Relaxed structures: In0.6875Ga0.3125As/AlAs0.8125Sb0.1875 on In0.25Ga0.75As(001)

Each layer is strained to the substrate's lattice, and an alloy is one quasirandom cell.

A superlattice of the two layers (Al24As44Ga6In18Sb4), relaxed in r2SCAN:
96
Lattice="8.1459 0 0 0 8.1459 0 0 0 35.7118" pbc="T T T"
Ga 4.07 0.09 0.743
In 4.068 3.97 0.74
In 0.007 4.063 0.687
In 0.006 0.014 0.75
As 6.001 0.046 2.238
As 2.148 0.036 2.256
As 6.125 4.041 2.289
As 2.023 4.055 2.31
In 6.062 6.118 3.82
In 2.06 2.041 3.927
In 6.087 2.04 3.922
In 2.092 6.12 3.868
As 8.127 6.128 5.382
As 8.144 2.028 5.488
As 4.103 6.017 5.522
As 4.076 2.146 5.578
Ga 4.096 4.105 7.046
In 8.12 4.115 7.035
In 4.096 8.133 7.027
In 8.114 8.112 7.04
As 2.139 4.177 8.508
As 6.004 4.081 8.603
As 2.038 8.051 8.58
As 6.099 0.003 8.674
Ga 6.066 2.046 10.032
In 2.071 2.052 10.021
Ga 2.077 6.106 10.017
Ga 6.074 6.109 10.027
As 0.005 6.083 11.346
As 8.046 2.067 11.44
As 4.074 6.189 11.472
As 4.164 1.954 11.567
In 4.093 4.1 13.036
In 8.123 4.103 13.029
Ga 4.096 8.118 13.003
In 8.129 8.121 12.973
As 2.13 8.135 14.466
As 6.022 8.11 14.509
As 2.034 4.08 14.599
As 6.109 4.099 14.646
In 2.067 1.999 16.131
In 6.08 1.996 16.143
In 2.054 6.143 16.159
In 6.095 6.143 16.213
As 0.004 2.009 17.719
As 4.069 2.023 17.798
As 0.016 6.13 17.795
As 4.059 6.118 17.825
Al 0.005 0.03 19.146
Al 0.005 4.038 19.102
Al 4.069 0.005 19.183
Al 4.069 4.065 19.163
As 6.125 0.025 20.546
As 2.016 4.043 20.532
As 6.13 4.045 20.523
As 2.022 0.027 20.556
Al 1.945 6.103 21.882
Al 6.201 6.103 21.877
Al 2.038 2.039 21.982
Al 6.108 2.039 21.974
As 4.075 2.037 23.402
As 8.144 2.037 23.356
Sb 4.074 6.105 23.394
As 8.145 6.106 23.354
Al 8.145 0.004 24.743
Al 8.145 4.067 24.743
Al 4.074 0.093 24.901
Al 4.074 3.977 24.902
As 1.976 0.014 26.213
As 6.17 0.014 26.214
As 1.977 4.056 26.208
As 6.169 4.056 26.21
Al 1.912 2.039 27.614
Al 6.234 2.038 27.615
Al 1.928 6.104 27.594
Al 6.218 6.104 27.595
As 0 2.045 29.123
Sb 4.073 2.038 29.096
As 0 6.098 29.116
Sb 4.073 6.101 29.095
Al 0 0.011 30.502
Al 0 4.058 30.545
Al 4.074 4.071 30.719
Al 4.074 8.142 30.702
As 1.977 0.012 31.981
As 6.17 0.013 31.985
As 1.993 4.052 32.028
As 6.154 4.051 32.032
Al 2.022 2.009 33.435
Al 6.125 2.009 33.441
Al 1.93 6.125 33.361
Al 6.216 6.125 33.365
As 4.07 1.937 34.827
As 0.004 2.018 34.805
As 0.002 6.127 34.826
Sb 4.071 6.19 34.86
